Relaxed point defects in CuKLa2Mo4O16 (P1)

Each is one defect in a periodic cell, named by the atoms that it adds and removes. Nearby atoms may have rearranged, and its site needn't be the most stable one. Unless it was free, the lattice is the bulk crystal's, which may come from another functional.

One O vacancy (Cu3K3La6Mo12O47, charge +2), loosely relaxed in r2SCAN:
71
Lattice="-3.8564 -5.8604 7.6972 -3.888 5.8783 7.6955 -7.587 0.0207 -7.6177" pbc="T T T"
K -7.572 0.014 -3.746
O -9.203 -1.935 -3.365
O -7.108 1.978 -2.135
Mo -9.566 -2.872 -1.924
La -9.422 3.061 -1.832
O -7.156 -1.123 -1.196
O -9.964 -1.965 -0.45
O -9.078 0.977 -0.478
Cu -11.089 0.896 -0.179
Cu -3.592 1.044 -0.065
Mo -7.621 0.05 0.053
O -9.829 -4.895 0.416
O -6.151 0.993 0.403
O -9.255 3.929 0.481
O -7.227 -3.583 1.35
O -8.051 -0.913 1.455
O -11.041 2.003 1.502
O -11.8 4.885 1.46
O -3.374 1.94 1.615
La -9.646 -2.769 1.873
La -5.794 2.929 1.9
Mo -9.572 2.951 1.917
O -8.114 1.962 2.097
O -11.804 -3.843 2.294
O -7.471 4.731 2.395
O -11.106 -0.94 2.52
O -3.444 -0.871 2.459
Mo -6.01 -3.51 2.625
O -8.945 -4.879 3.406
O -12.889 1.158 3.435
O -9.852 3.837 3.442
O -5.261 1.146 3.464
O -6.224 -2.15 3.675
O -6.169 -4.918 3.846
Mo -3.819 0.166 3.824
Mo -7.757 5.692 3.826
K -7.671 0.037 3.907
Mo -11.519 0.116 3.87
O -10.098 1.138 4.188
O -2.416 1.212 4.172
O -9.249 -2.083 4.284
O -5.691 3.975 4.32
O -3.478 -3.767 5.331
O -11.893 -0.831 5.323
O -4.195 -0.823 5.257
O -8.181 4.865 5.302
O -7.358 2.039 5.574
Mo -9.449 -3.004 5.771
La -9.672 2.86 5.763
Mo -5.875 2.992 5.8
O -7.914 -3.986 5.976
La -5.568 -2.66 6.087
O -12.01 1.999 6.105
O -4.389 2.035 6.111
O -3.509 4.858 6.297
O -7.326 -1.022 6.381
O -9.741 -2.049 7.221
O -5.145 -4.784 7.343
O -9.427 0.888 7.299
O -6.176 3.942 7.252
Mo -7.904 -0.001 7.72
Cu -11.624 0.729 7.683
Mo -15.226 0.044 7.78
O -6.59 1.087 8.135
O -5.477 -1.927 8.343
O -8.232 -0.956 9.176
La -5.842 3.061 9.554
Mo -5.744 -2.977 9.729
O -8.284 2.378 9.712
O -6.058 -2.015 11.166
K -7.618 -0.017 11.554

One O vacancy (Cu3K3La6Mo12O47, charge +1, atomic moments summing to 0.9 μB), loosely relaxed in r2SCAN:
71
Lattice="-3.8564 -5.8604 7.6972 -3.888 5.8783 7.6955 -7.587 0.0207 -7.6177" pbc="T T T"
K -7.663 0.038 -3.733
O -9.214 -2 -3.329
O -7.186 2.013 -2.127
Mo -9.548 -2.943 -1.876
La -9.476 3.044 -1.886
O -7.12 -1.095 -1.21
O -9.109 0.96 -0.454
O -9.861 -1.974 -0.438
Cu -3.664 0.963 -0.085
Mo -11.421 -5.808 0.049
Mo -7.63 0.055 0.049
Cu -11.066 1.058 0.081
O -9.96 -4.822 0.357
O -6.174 1.028 0.396
O -9.152 3.974 0.351
O -7.268 -3.682 1.287
O -8.019 -0.925 1.447
O -11.771 4.937 1.472
O -3.39 1.967 1.561
O -10.919 2.281 1.657
La -9.626 -2.811 1.917
La -5.789 3.002 1.898
Mo -9.385 3.192 1.916
O -8.124 1.987 2.092
O -11.849 -3.811 2.282
O -7.53 4.611 2.283
O -3.434 -0.892 2.384
O -11.051 -0.835 2.474
Mo -6.079 -3.688 2.61
O -9.069 -4.803 3.362
O -5.28 1.086 3.403
O -12.869 1.166 3.446
O -9.652 4.091 3.543
O -6.359 -5.081 3.743
O -6.329 -2.302 3.66
Mo -3.852 0.111 3.777
Mo -8.071 5.538 3.824
K -7.663 0.022 3.885
Mo -11.476 0.152 3.875
O -2.477 1.175 4.176
O -9.317 -2.008 4.303
O -10.074 1.19 4.251
O -5.517 3.81 4.319
O -4.256 -0.923 5.154
O -11.883 -0.853 5.277
O -3.487 -3.825 5.434
O -8.03 4.838 5.451
O -7.302 2.002 5.6
Mo -9.525 -2.953 5.774
La -9.604 2.9 5.819
Mo -5.812 2.945 5.834
O -7.992 -3.899 6.022
La -5.654 -2.727 6.01
O -11.971 1.942 6.134
O -4.345 1.966 6.195
O -3.533 4.852 6.29
O -7.288 -0.966 6.361
O -9.791 -1.987 7.216
O -5.288 -4.823 7.322
O -9.286 0.959 7.319
O -6.091 3.933 7.272
Mo -7.783 0.056 7.722
Cu -11.559 0.639 7.651
O -6.435 1.115 8.151
O -5.457 -1.915 8.262
O -8.134 -0.95 9.136
La -5.85 3.071 9.581
Mo -5.77 -2.936 9.66
O -8.277 2.207 9.844
O -6.079 -1.992 11.113
K -7.667 0.001 11.555

One La vacancy (Cu3K3La5Mo12O48, charge -3), loosely relaxed in r2SCAN:
71
Lattice="-3.8564 -5.8604 7.6972 -3.888 5.8783 7.6955 -7.587 0.0207 -7.6177" pbc="T T T"
K -7.548 0.11 -3.902
O -9.278 -1.909 -3.492
O -7.246 1.919 -2.039
Mo -9.617 -2.623 -1.883
La -9.457 2.996 -1.879
O -7.197 -0.92 -1.476
O -10.016 -1.406 -0.724
O -9.153 1.131 -0.331
Mo -7.642 0.138 -0.105
Cu -11.191 0.703 0.008
Cu -3.521 0.367 0.29
O -10.211 -4.998 0.355
O -6.214 1.133 0.351
O -5.466 -2.073 0.493
O -9.273 3.927 0.532
Cu -8.459 -4.569 0.562
O -7.943 -0.895 1.223
O -6.95 -4.282 1.538
O -11.85 4.748 1.514
O -11.017 1.962 1.638
O -3.464 2.083 1.609
Mo -5.71 -3.092 1.913
La -5.781 3.017 1.926
O -3.406 -0.732 2.038
Mo -9.567 2.971 1.978
O -12.11 -3.973 2.111
O -8.098 2.028 2.248
O -7.333 4.786 2.569
O -11.079 -0.831 2.66
O -6.216 -2.197 3.343
O -5.31 1.048 3.362
O -9.883 3.835 3.5
Mo -3.848 0.077 3.595
O -12.864 1.2 3.644
O -8.932 -4.939 3.795
K -7.812 -0.128 3.758
Mo -11.503 0.102 4.037
Mo -7.589 5.786 4.019
O -2.508 1.071 4.196
O -6.147 -4.892 4.314
O -5.387 3.814 4.289
O -10.082 1.1 4.492
O -9.133 -2.208 4.664
O -4.287 -1.091 4.83
O -11.941 -0.919 5.425
O -7.916 4.726 5.426
O -7.173 1.981 5.465
O -3.464 -3.698 5.6
La -5.798 -2.941 5.764
Mo -5.725 2.917 5.793
La -9.585 2.993 5.889
Mo -9.494 -3.182 6.016
O -4.306 1.877 6.138
O -7.182 -0.979 6.267
O -3.599 4.661 6.262
O -7.961 -4.093 6.419
O -12.061 2.342 6.391
O -5.424 -5.039 7.231
O -9.794 -2.058 7.348
O -6.038 3.835 7.289
O -8.819 1.076 7.382
Mo -7.492 -0.021 7.723
Mo -4.03 5.702 7.653
O -5.451 -1.967 8.057
O -6.041 0.935 8.133
O -7.945 -1.015 9.129
Mo -5.793 -2.858 9.561
La -5.781 2.931 9.607
O -8.004 2.077 10.006
O -5.971 -1.985 11.117
K -7.616 0.035 11.61

One Cu vacancy (Cu2K3La6Mo12O48, charge -1), loosely relaxed in r2SCAN:
71
Lattice="-3.8564 -5.8604 7.6972 -3.888 5.8783 7.6955 -7.587 0.0207 -7.6177" pbc="T T T"
K -7.625 0.006 -3.786
Mo -3.803 0.022 -3.768
O -9.265 -2.002 -3.334
O -7.242 1.996 -2.116
Mo -9.548 -2.885 -1.821
La -9.497 3.023 -1.834
O -7.272 -1.022 -1.335
O -9.861 -1.921 -0.366
O -9.142 0.966 -0.334
Cu -3.538 0.716 -0.056
Cu -11.175 0.738 -0.005
Mo -7.667 0.004 0.051
O -6.271 1.031 0.419
O -10.16 -4.821 0.462
O -5.397 -1.963 0.482
O -9.28 3.864 0.537
O -7.997 -1.027 1.454
O -3.405 1.948 1.55
O -11.854 4.824 1.485
O -11.047 1.94 1.624
O -7.187 -3.812 1.652
La -9.551 -2.931 1.942
La -5.793 2.989 1.933
Mo -5.718 -2.893 1.95
Mo -9.583 2.928 1.992
O -8.089 2.011 2.249
O -11.906 -3.819 2.297
O -3.412 -0.939 2.442
O -11.031 -0.96 2.489
O -7.266 4.851 2.575
O -9.054 -4.82 3.499
O -5.99 -1.977 3.451
O -12.883 1.063 3.506
O -5.244 1.072 3.458
O -9.896 3.836 3.478
Mo -3.843 0.052 3.846
Mo -11.48 0.037 3.885
K -7.683 0.006 3.9
O -2.47 1.106 4.241
O -6.27 -4.792 4.311
O -10.103 1.078 4.305
O -5.428 3.81 4.345
O -9.244 -2.089 4.354
O -11.861 -1.002 5.257
O -4.22 -0.939 5.272
O -8.093 4.916 5.341
O -3.447 -3.851 5.537
O -7.26 2.033 5.521
Mo -9.576 -2.983 5.844
La -5.713 -2.869 5.794
Mo -5.764 2.916 5.831
La -9.606 2.948 5.881
O -8.108 -3.964 6.207
O -4.302 1.925 6.192
O -11.969 2.073 6.184
O -7.277 -1.035 6.324
O -3.505 4.812 6.3
O -5.375 -4.94 7.3
O -9.853 -2.006 7.273
O -9.015 1.026 7.347
O -6.079 3.891 7.273
Mo -7.653 -0.015 7.732
Mo -3.938 5.829 7.691
O -6.236 0.993 8.112
O -5.461 -1.997 8.151
O -8.05 -1.047 9.127
Mo -5.796 -2.925 9.613
La -5.833 2.951 9.621
O -8.126 2.034 9.922
O -6.107 -2.003 11.092
K -7.732 0.026 11.566

One Mo vacancy (Cu3K3La6Mo11O48, charge -6), loosely relaxed in r2SCAN:
71
Lattice="-3.8564 -5.8604 7.6972 -3.888 5.8783 7.6955 -7.587 0.0207 -7.6177" pbc="T T T"
O -7.945 -0.878 -6.059
K -7.616 0.037 -3.648
O -9.091 -2.077 -3.213
O -7.448 2.146 -2.072
La -9.623 3.06 -1.86
Mo -9.457 -3.007 -1.754
Cu -3.859 0.201 -1.845
O -7.349 -1.135 -1.24
O -9.263 0.896 -0.398
O -9.835 -2.05 -0.329
Mo -7.839 -0.066 0.102
Cu -11.312 1.512 0.143
O -6.392 0.887 0.385
O -9.596 3.926 0.36
O -10.102 -4.857 0.455
O -5.624 -2.399 0.646
O -8.191 -1.01 1.553
O -3.402 1.998 1.566
O -7.412 -3.911 1.768
O -10.905 2.238 1.841
La -5.83 2.884 1.763
Mo -9.198 3.323 2.05
O -7.662 4.366 1.985
La -9.595 -2.989 2.127
O -8.148 1.871 2.115
O -11.945 -3.835 2.339
Mo -5.757 -3.164 2.329
O -3.258 -0.967 2.525
O -11.085 -0.916 2.564
O -5.27 0.991 3.331
O -5.886 -1.744 3.393
O -12.84 1.104 3.617
O -9.788 3.863 3.655
Mo -3.866 0.029 3.833
O -5.931 -4.272 3.893
K -7.667 0.073 3.908
O -9.403 -4.288 3.993
Mo -11.435 0.077 3.985
O -2.519 1.118 4.24
O -5.483 3.699 4.168
O -9.404 -1.754 4.435
O -10.053 1.069 4.481
O -4.181 -0.949 5.275
O -11.949 -0.908 5.353
O -3.367 -3.877 5.48
Mo -9.578 -3.139 5.526
La -5.681 -2.928 5.725
O -7.617 4.312 5.689
O -7.212 1.817 5.795
Mo -5.98 3.126 5.789
La -9.472 2.993 6.017
O -7.897 -3.867 6.072
O -4.434 2.093 6.084
O -7.159 -1.005 6.285
O -11.918 1.859 6.353
O -9.696 -2.337 7.171
O -5.205 -4.874 7.309
O -9.156 0.808 7.373
O -5.716 3.936 7.398
Mo -7.592 -0.031 7.693
Mo -3.901 5.774 7.694
Cu -11.104 0.85 7.894
O -5.425 -2.008 8.143
O -6.2 0.933 8.212
O -8.003 -1.1 9.048
Mo -5.817 -2.916 9.599
La -5.635 2.982 9.665
O -7.931 2.121 9.891
O -6.124 -1.961 11.068
K -7.787 0.027 11.461
O -7.386 -0.911 13.843

One Mo vacancy (Cu3K3La6Mo11O48, charge -7, atomic moments summing to 0.9 μB), loosely relaxed in r2SCAN:
71
Lattice="-3.8564 -5.8604 7.6972 -3.888 5.8783 7.6955 -7.587 0.0207 -7.6177" pbc="T T T"
O -7.966 -0.873 -5.976
K -7.569 0.035 -3.614
O -9.067 -2.071 -3.214
O -7.447 2.179 -2.099
La -9.699 3.033 -1.869
Mo -9.456 -3.005 -1.76
Cu -3.879 0.222 -1.775
O -7.349 -1.152 -1.216
O -9.193 0.906 -0.403
O -9.843 -2.071 -0.319
Mo -7.804 -0.071 0.126
Cu -11.384 1.543 0.144
O -6.346 0.877 0.389
O -9.729 3.971 0.361
O -10.12 -4.933 0.479
O -5.658 -2.374 0.682
O -3.391 2.001 1.538
O -8.2 -1.001 1.58
La -5.832 2.916 1.742
O -7.42 -3.934 1.773
O -10.867 2.196 1.834
O -7.691 4.381 1.858
Mo -9.229 3.312 2.026
La -9.598 -3.001 2.104
O -8.126 1.886 2.095
Mo -5.78 -3.163 2.344
O -11.931 -3.835 2.366
O -3.3 -0.969 2.533
O -11.104 -0.942 2.561
O -5.258 0.991 3.319
O -5.945 -1.762 3.427
O -12.836 1.108 3.598
O -9.746 3.859 3.641
O -5.921 -4.292 3.898
Mo -3.86 0.041 3.852
K -7.652 0.13 3.945
O -9.379 -4.271 3.988
Mo -11.445 0.066 3.977
O -5.515 3.685 4.103
O -2.468 1.095 4.196
O -9.403 -1.73 4.423
O -10.065 1.06 4.47
O -4.167 -0.978 5.268
O -11.975 -0.906 5.346
O -3.36 -3.87 5.453
Mo -9.583 -3.115 5.512
La -5.676 -2.95 5.741
Mo -5.953 3.199 5.772
O -7.665 4.332 5.76
O -7.254 1.831 5.935
O -4.352 2.03 6.024
O -7.895 -3.838 6.078
La -9.437 2.955 6.052
O -7.133 -0.985 6.291
O -11.943 1.837 6.359
O -9.701 -2.321 7.156
O -5.16 -4.914 7.316
O -9.206 0.812 7.395
O -5.581 3.965 7.432
Mo -7.573 0.053 7.65
Mo -3.906 5.667 7.705
Cu -11.194 0.783 7.906
O -5.383 -2.039 8.133
O -6.156 0.941 8.257
O -7.988 -1.048 8.987
Mo -5.801 -2.929 9.593
La -5.65 3.011 9.656
O -7.941 2.149 9.89
O -6.141 -1.964 11.047
K -7.779 0.03 11.42
O -7.386 -0.904 13.777

One interstitial O atom (Cu3K3La6Mo12O49, charge -2), loosely relaxed in r2SCAN:
73
Lattice="-3.8564 -5.8604 7.6972 -3.888 5.8783 7.6955 -7.587 0.0207 -7.6177" pbc="T T T"
K -7.677 0.03 -3.713
O -9.442 -1.893 -3.504
Mo -9.757 -2.659 -1.908
La -9.1 3.134 -1.837
O -6.168 0.632 -1.625
O -7.507 -1.43 -1.313
O -10.138 -1.606 -0.555
O -8.766 0.987 -0.401
Cu -10.762 0.676 -0.298
Mo -7.53 -0.245 0.069
O -5.559 -1.982 0.43
O -10.025 -4.755 0.54
Cu -3.527 0.536 0.471
O -9.214 3.937 0.53
O -6.229 0.599 0.934
O -8.227 -1.217 1.395
O -10.959 1.905 1.469
O -11.771 4.84 1.467
O -7.221 -4.065 1.708
La -5.755 2.847 1.841
Mo -5.765 -2.999 1.864
O -3.368 2.145 1.89
Mo -9.581 2.955 1.942
O -3.373 -0.662 2.127
O -11.942 -3.815 2.189
O -8.107 2.063 2.298
O -7.127 4.757 2.407
La -9.616 -3.009 2.488
O -10.872 -0.96 2.771
O -6.055 -2.023 3.275
O -9.033 -5.167 3.428
O -12.879 1.138 3.366
O -9.967 3.844 3.432
O -5.245 1.093 3.527
Mo -3.798 0.108 3.739
K -7.736 -0.044 3.809
Mo -7.587 5.704 3.815
Mo -11.52 0.175 3.97
O -6.291 -4.882 4.299
O -10.117 1.206 4.313
O -5.34 3.736 4.304
O -2.466 1.113 4.357
O -8.416 -2.752 4.61
O -10.956 -3.233 4.682
O -4.286 -1.02 4.99
O -7.906 4.655 5.199
O -3.619 -3.669 5.486
O -11.878 -0.624 5.494
O -7.227 1.941 5.55
La -6.038 -2.894 5.761
Mo -5.712 2.84 5.79
La -9.573 3.021 5.791
Mo -9.512 -3.546 5.931
O -12.288 2.043 6.034
O -4.302 1.844 6.235
O -7.375 -0.872 6.313
O -7.891 -3.937 6.888
O -10.318 -2.586 7.215
O -5.999 3.869 7.207
O -5.255 -4.944 7.305
O -9.167 1.15 7.387
Mo -7.741 0.114 7.718
Cu -11.881 1.352 7.742
Mo -15.266 0.039 7.773
O -5.544 -1.909 8.128
O -6.32 1.06 8.152
O -8.182 -0.991 9.036
La -5.792 3.035 9.515
Mo -5.733 -2.756 9.653
O -8.098 2.102 9.891
O -5.819 -1.77 11.143
K -7.711 0.054 11.569
O -7.2 -0.961 13.995

One interstitial O atom (Cu3K3La6Mo12O49, charge -3, atomic moments summing to 0.9 μB), loosely relaxed in r2SCAN:
73
Lattice="-3.8564 -5.8604 7.6972 -3.888 5.8783 7.6955 -7.587 0.0207 -7.6177" pbc="T T T"
K -7.687 0.051 -3.719
O -9.443 -1.881 -3.521
Mo -9.711 -2.663 -1.909
La -9.033 3.07 -1.799
O -6.198 0.599 -1.593
O -7.599 -1.48 -1.402
O -10.159 -1.692 -0.525
O -8.734 0.994 -0.406
Cu -10.668 0.748 -0.344
Mo -7.417 -0.29 0.041
O -5.601 -1.911 0.383
Cu -3.625 0.468 0.498
O -9.194 3.951 0.536
O -9.972 -4.777 0.554
O -6.227 0.661 1.011
O -8.12 -1.382 1.417
O -10.989 1.959 1.503
O -11.768 4.837 1.456
O -7.189 -4.105 1.732
Mo -5.838 -2.912 1.851
O -3.375 2.152 1.891
La -5.775 2.834 1.863
Mo -9.594 2.986 1.957
O -3.404 -0.661 2.126
O -11.927 -3.811 2.178
La -9.571 -2.957 2.449
O -8.134 2.094 2.352
O -7.134 4.763 2.426
O -10.873 -0.939 2.765
O -6.059 -2.003 3.321
O -12.907 1.126 3.357
O -9.968 3.901 3.434
O -9.021 -5.135 3.473
O -5.252 1.098 3.568
Mo -3.802 0.113 3.75
K -7.766 -0.048 3.78
Mo -7.583 5.712 3.836
Mo -11.533 0.18 3.97
O -6.27 -4.896 4.326
O -10.137 1.226 4.301
O -5.328 3.722 4.321
O -2.472 1.133 4.352
O -8.391 -2.756 4.632
O -10.932 -3.247 4.674
O -4.276 -1.007 5.005
O -7.903 4.654 5.212
O -3.582 -3.656 5.434
O -11.86 -0.655 5.478
O -7.248 1.937 5.548
La -6.016 -2.907 5.776
Mo -5.734 2.825 5.8
La -9.634 3.057 5.772
Mo -9.498 -3.579 5.926
O -12.284 1.977 6.004
O -7.362 -0.867 6.305
O -4.353 1.802 6.271
O -7.865 -4.03 6.849
O -10.271 -2.593 7.2
O -6.015 3.863 7.215
O -5.176 -4.915 7.287
O -9.211 1.143 7.33
Mo -7.783 0.125 7.691
Cu -11.853 1.39 7.743
Mo -15.221 0.035 7.768
O -5.557 -1.908 8.133
O -6.382 1.079 8.17
O -8.23 -0.972 9.013
La -5.807 3.045 9.529
Mo -5.729 -2.765 9.657
O -8.172 2.179 9.846
O -5.824 -1.777 11.137
K -7.718 0.057 11.541
O -7.179 -0.965 13.986

One interstitial K atom (Cu3K4La6Mo12O48, charge +1), loosely relaxed in r2SCAN:
73
Lattice="-3.8564 -5.8604 7.6972 -3.888 5.8783 7.6955 -7.587 0.0207 -7.6177" pbc="T T T"
K -7.625 0.059 -3.802
O -9.311 -1.914 -3.328
O -4.223 -0.827 -2.272
O -7.275 2.007 -2.094
Mo -9.595 -2.734 -1.786
La -9.618 3.026 -1.837
O -7.319 -0.929 -1.323
Cu -10.984 0.09 -0.592
O -9.995 -1.703 -0.354
O -9.119 1.069 -0.291
Mo -0.103 0.063 0.023
Cu -3.648 0.664 0.031
Mo -7.648 0.107 0.073
O -6.208 1.112 0.402
O -10.213 -4.679 0.518
O -5.401 -1.848 0.474
O -9.336 3.871 0.54
O -8.004 -0.941 1.46
O -11.878 4.914 1.493
O -3.437 2.037 1.552
O -7.207 -3.654 1.728
O -11.059 1.983 1.806
La -9.611 -2.791 1.998
Mo -5.711 -2.75 1.968
Mo -9.593 2.943 2.021
La -5.77 2.997 2.046
O -11.935 -3.728 2.333
O -8.077 2.045 2.25
O -3.433 -0.897 2.38
O -11.113 -0.9 2.552
O -7.203 4.949 2.669
O -9.053 -4.72 3.517
O -5.873 -1.845 3.492
O -12.993 1.14 3.524
O -5.234 1.092 3.489
O -9.826 3.9 3.5
Mo -3.847 0.047 3.825
Mo -11.588 0.139 3.882
K -7.613 0.07 3.854
Mo -7.669 -5.726 4.002
O -2.495 1.133 4.2
O -6.291 -4.679 4.367
O -10.149 1.109 4.4
O -5.349 3.761 4.448
O -9.286 -2.013 4.474
O -11.952 -0.866 5.32
O -4.182 -0.882 5.333
O -3.452 -3.753 5.586
O -7.291 2.06 5.554
La -5.727 -2.813 5.85
Cu -9.718 -0.452 5.809
Mo -9.618 -3.018 5.941
Mo -5.742 2.855 5.908
La -9.581 3.133 5.875
O -8.118 -3.938 6.267
O -4.267 1.877 6.307
O -12.022 2.215 6.256
O -3.484 4.943 6.349
O -7.27 -0.972 6.352
O -9.164 0.958 7.225
O -5.45 -4.877 7.325
O -6.061 3.912 7.279
O -9.963 -2.013 7.391
Mo -7.669 0.068 7.742
K -11.694 0.135 7.953
O -6.313 1.131 8.083
O -5.477 -1.9 8.188
O -8.065 -0.941 9.131
Mo -5.827 -2.841 9.64
La -5.823 3.021 9.613
O -8.186 2.079 9.847
O -6.147 -1.918 11.12
K -7.816 0.101 11.603

One interstitial La atom (Cu3K3La7Mo12O48, charge +3), loosely relaxed in r2SCAN:
73
Lattice="-3.8564 -5.8604 7.6972 -3.888 5.8783 7.6955 -7.587 0.0207 -7.6177" pbc="T T T"
K -7.621 -0.042 -3.781
O -9.27 -2.074 -3.266
O -7.219 1.974 -2.046
La -9.591 2.897 -1.884
Mo -9.594 -2.905 -1.766
O -7.093 -0.913 -1.365
Cu -10.995 -0.044 -0.696
O -10.081 -1.79 -0.442
O -9.093 0.96 -0.37
Cu -3.495 0.665 -0.056
Mo -7.588 0.088 0.023
Cu -7.611 -2.605 0.127
Mo -11.468 5.885 0.103
O -9.945 -4.863 0.478
O -5.422 -2.118 0.502
O -6.193 1.075 0.457
O -9.104 3.911 0.467
O -8.014 -1.102 1.35
O -3.394 1.938 1.546
O -11.772 4.825 1.47
O -10.963 2.011 1.645
O -7.165 -4.008 1.716
Mo -9.511 2.939 1.944
Mo -5.639 -3.026 2.015
La -9.719 -2.908 2.145
La -5.692 2.888 2.052
O -11.894 -3.911 2.223
O -8.081 1.947 2.219
O -3.386 -1.057 2.364
O -11.085 -1.01 2.619
O -5.935 -2.033 3.428
O -5.24 0.933 3.408
O -9.755 3.847 3.445
O -9.033 -4.839 3.549
O -12.855 1.07 3.583
Mo -3.829 -0.066 3.761
Mo -7.593 -5.804 3.893
K -7.69 -0.079 3.858
Mo -11.502 0.022 3.984
O -2.482 1.026 4.157
O -6.234 -4.747 4.283
O -10.122 1.036 4.388
O -5.3 3.626 4.432
O -9.309 -2.097 4.465
O -4.216 -1.007 5.244
O -7.921 4.923 5.298
O -11.936 -0.895 5.491
O -7.226 1.893 5.525
O -3.432 -3.915 5.598
La -9.35 2.992 5.735
La -5.739 -2.888 5.848
Mo -5.688 2.717 5.897
Mo -9.59 -2.989 5.956
O -8.116 -3.957 6.273
O -7.333 -1.095 6.344
O -4.22 1.736 6.289
O -11.89 2.077 6.362
O -3.461 4.825 6.372
O -5.346 -4.961 7.323
O -6.035 3.768 7.261
O -9.95 -1.953 7.391
O -9.189 0.914 7.367
Mo -7.689 -0.05 7.726
La -11.493 -0.02 7.785
O -6.321 1.008 8.046
O -5.45 -1.995 8.179
O -8.018 -1.052 9.14
Mo -5.779 -2.955 9.614
La -5.732 2.889 9.581
O -8.043 1.965 9.978
O -11.032 -0.92 10.138
O -6.027 -2.048 11.116
K -7.714 -0.053 11.614

One interstitial La atom (Cu3K3La7Mo12O48, charge +2, atomic moments summing to 0.9 μB), loosely relaxed in r2SCAN:
73
Lattice="-3.8564 -5.8604 7.6972 -3.888 5.8783 7.6955 -7.587 0.0207 -7.6177" pbc="T T T"
K -7.628 -0.049 -3.787
O -9.226 -2.15 -3.378
O -7.216 1.976 -2.04
La -9.594 2.888 -1.879
Mo -9.611 -2.914 -1.799
O -7.063 -0.876 -1.369
Cu -10.93 -0.118 -0.656
O -9.085 0.959 -0.366
O -10.078 -1.908 -0.294
Mo -7.563 0.111 0.023
Cu -3.529 0.665 -0.042
Cu -7.598 -2.557 0.14
O -9.957 -4.887 0.463
O -5.397 -2.105 0.515
O -6.159 1.098 0.457
O -9.097 3.91 0.455
O -7.97 -1.055 1.368
O -11.761 4.822 1.459
O -3.414 1.937 1.562
O -7.154 -3.983 1.713
O -10.953 2.021 1.651
Mo -9.5 2.95 1.938
Mo -5.632 -3.01 2.025
La -9.736 -2.885 2.059
La -5.699 2.897 2.058
O -11.906 -3.912 2.22
O -8.073 1.948 2.208
O -3.402 -1.032 2.349
O -11.098 -1.018 2.61
O -5.923 -2.017 3.44
O -5.24 0.942 3.437
O -9.735 3.86 3.436
O -9.047 -4.838 3.517
O -12.869 1.023 3.566
Mo -3.815 -0.057 3.767
Mo -7.614 -5.801 3.879
K -7.689 -0.077 3.871
Mo -11.505 0.008 3.98
O -2.462 1.04 4.148
O -6.255 -4.741 4.261
O -10.124 1.033 4.366
O -5.309 3.617 4.44
O -9.319 -2.092 4.451
O -4.155 -1.011 5.249
O -7.94 4.932 5.29
O -11.935 -0.907 5.489
O -7.242 1.896 5.533
O -3.546 -3.889 5.603
La -9.389 2.99 5.741
Mo -9.587 -2.976 5.946
La -5.699 -2.9 5.857
Mo -5.689 2.694 5.903
O -8.119 -3.952 6.262
O -4.221 1.702 6.283
O -7.33 -1.091 6.35
O -11.812 2.115 6.36
O -3.474 4.8 6.36
O -5.383 -4.987 7.343
O -6.022 3.745 7.266
O -9.944 -1.934 7.379
O -9.185 0.915 7.369
Mo -7.691 -0.055 7.736
La -11.508 0.031 7.747
Mo -3.897 5.859 7.699
O -6.326 1 8.056
O -5.481 -1.993 8.202
O -8.025 -1.055 9.155
Mo -5.796 -2.959 9.632
La -5.729 2.9 9.625
O -8.049 1.962 9.984
O -11.044 -0.914 10.122
O -6.04 -2.048 11.132
K -7.728 -0.041 11.636

One interstitial Cu atom (Cu4K3La6Mo12O48, charge +1), loosely relaxed in r2SCAN:
73
Lattice="-3.8564 -5.8604 7.6972 -3.888 5.8783 7.6955 -7.587 0.0207 -7.6177" pbc="T T T"
K -7.603 0.02 -3.804
O -9.18 -2.062 -3.339
O -4.129 -0.885 -2.328
O -7.169 2.035 -2.114
La -9.446 3 -1.867
Mo -9.496 -2.932 -1.834
O -7.229 -1.048 -1.372
Cu -2.745 -0.331 -1.118
O -9.81 -1.925 -0.41
O -9.082 0.954 -0.355
Mo -7.648 -0.049 0.026
Cu -11.077 0.643 0.043
Cu -4.337 0.898 0.182
O -9.941 -4.843 0.434
O -5.379 -1.974 0.46
O -6.252 0.987 0.476
O -9.187 3.914 0.517
O -7.985 -1.072 1.426
O -11.758 4.836 1.437
O -3.407 1.958 1.55
O -7.181 -3.887 1.581
O -11.005 1.993 1.583
La -9.582 -2.865 1.927
Mo -5.706 -2.906 1.925
Mo -9.543 2.978 1.963
La -5.784 3.009 1.98
O -11.872 -3.866 2.177
O -8.06 2.052 2.231
O -11.033 -0.899 2.404
O -3.379 -0.947 2.44
O -7.209 4.953 2.545
O -5.98 -1.965 3.401
O -9.036 -4.773 3.464
O -12.862 1.065 3.491
O -5.21 1.086 3.507
O -9.8 3.9 3.461
K -7.665 0.009 3.829
Mo -3.797 0.046 3.841
Mo -11.451 0.053 3.847
Mo -7.627 -5.74 3.883
O -6.241 -4.673 4.187
O -2.413 1.094 4.215
O -9.305 -1.983 4.302
O -10.091 1.12 4.25
O -5.377 3.722 4.387
O -4.153 -0.978 5.245
O -11.817 -0.969 5.25
O -3.406 -3.866 5.532
O -7.268 1.935 5.514
Mo -9.569 -2.848 5.824
La -5.675 -2.815 5.782
Mo -5.698 2.707 5.798
La -9.543 2.975 5.798
O -8.107 -3.851 6.153
O -4.217 1.776 6.201
O -11.914 1.969 6.215
O -7.336 -1.055 6.297
O -3.399 4.817 6.302
O -5.268 -4.982 7.228
O -6.004 3.735 7.23
O -9.885 -1.923 7.293
O -9.177 0.965 7.32
Mo -7.72 -0.024 7.693
Cu -11.215 0.804 7.663
Mo -15.222 0.008 7.76
O -6.326 1.007 8.046
O -5.459 -1.995 8.121
O -8.047 -1.037 9.114
Mo -5.771 -2.947 9.568
La -5.799 2.935 9.612
O -8.11 2.045 9.899
O -6.032 -2.028 11.056
K -7.7 0.002 11.551
